Relaxed crystal structures

KAuSe2 (P4/mbm), relaxed in HSE06:
{"group": "P4/mbm", "cell": {"a": 7.873, "c": 3.698}, "sites": [["K", "2a", 0, 0, 0], ["Au", "2d", 0, 0.5, 0], ["Se", "4h", 0.1487, 0.6487, 0.5]]}

KTaSe3 (Cmc21), relaxed in HSE06:
{"group": "Cmc2_1", "cell": {"a": 7.411, "b": 12.796, "c": 6.176}, "sites": [["K", "4a", 0, 0.665, 0.25], ["Ta", "4a", 0, 0.0282, 0.0312], ["Se", "4a", 0, 0.1735, 0.2671], ["Se", "8b", 0.2378, 0.9261, 0.2398]]}

KNbSe3 (Cmc21), relaxed in HSE06:
{"group": "Cmc2_1", "cell": {"a": 7.422, "b": 12.644, "c": 6.147}, "sites": [["K", "4a", 0, 0.6559, 0.25], ["Nb", "4a", 0, 0.0309, -0.0292], ["Se", "4a", 0, 0.1561, 0.2823], ["Se", "8b", 0.2417, 0.9099, 0.2421]]}

KTaSe3 (C2221), relaxed in HSE06:
{"group": "C222_1", "cell": {"a": 7.346, "b": 12.745, "c": 6.135}, "sites": [["K", "4b", 0, 0.6727, 0.25], ["Ta", "4a", 0.0579, 0, 0], ["Se", "4b", 0, 0.1581, 0.25], ["Se", "8c", 0.2485, 0.9193, 0.2718]]}

K2Hg3Se4 (C222), relaxed in HSE06:
{"group": "C222", "cell": {"a": 6.221, "b": 14.121, "c": 6.215}, "sites": [["K", "4k", 0.25, 0.25, 0.7417], ["Hg", "2b", 0, 0.5, 0], ["Hg", "2c", 0.5, 0, 0.5], ["Hg", "2d", 0, 0, 0.5], ["Se", "8l", 0.2528, 0.1155, 0.2521]]}

K2Zn3Se4 (C222), relaxed in HSE06:
{"group": "C222", "cell": {"a": 5.829, "b": 13.829, "c": 5.826}, "sites": [["K", "4k", 0.25, 0.25, 0.7456], ["Zn", "2b", 0, 0.5, 0], ["Zn", "2c", 0.5, 0, 0.5], ["Zn", "2d", 0, 0, 0.5], ["Se", "8l", 0.2552, 0.1041, 0.2547]]}
